Relaxed point defects in LiSbSe2 (C2/c)

Each is one defect in a periodic cell, named by the atoms that it adds and removes. Nearby atoms may have rearranged, and its site needn't be the most stable one. Unless it was free, the lattice is the bulk crystal's, which may come from another functional.

One Se vacancy (Li12Sb12Se23), relaxed in r2SCAN+rVV10:
47
Lattice="3.9744 8.16 -5.7707 4.0726 8.16 5.7019 12.0215 0 -5.8394" pbc="T T T"
Li 14.765 8.922 -10.077
Se 10.968 4.918 -7.356
Li 13.066 7.242 -7.328
Se 10.96 9.056 -7.257
Se 15.11 9.089 -7.346
Sb 8.959 7.361 -7.239
Li 17.041 11.23 -7.001
Sb 12.894 3.354 -6.631
Sb 11.179 4.875 -4.659
Li 15.13 13.129 -4.644
Se 9.244 3.078 -4.442
Li 6.99 5.144 -4.398
Se 4.975 7.335 -4.398
Se 8.867 7.34 -4.396
Se 13.137 7.257 -4.448
Sb 15.093 9.033 -4.381
Sb 6.925 9.076 -4.389
Li 11.043 9.205 -4.435
Se 17.127 11.246 -4.418
Se 13.006 11.307 -4.417
Se 9.065 11.397 -4.399
Sb 11.083 13.075 -4.426
Se 16.927 15.317 -4.449
Sb 9.104 3.253 -1.613
Se 11.06 4.955 -1.563
Sb 13.05 7.286 -1.597
Se 11.092 9.048 -1.574
Se 15.021 9.032 -1.567
Li 12.981 11.151 -1.619
Se 3.062 0.934 -1.497
Li 5.028 3.032 -1.483
Se 7.102 4.973 -1.547
Li 9.054 7.114 -1.523
Sb 5.023 7.319 -1.494
Se 6.985 9.033 -1.515
Sb 9.019 11.421 -1.525
Se 7.021 13.11 -1.549
Se 10.991 13.142 -1.517
Li 9.056 15.306 -1.501
Se 2.841 4.999 -1.32
Se 9.072 7.307 1.312
Sb 11.054 8.986 1.309
Se 5.065 7.307 1.392
Li 7.053 9.246 1.398
Se 9.052 11.371 1.388
Li 3.305 5.361 1.478
Sb 6.979 12.985 1.493
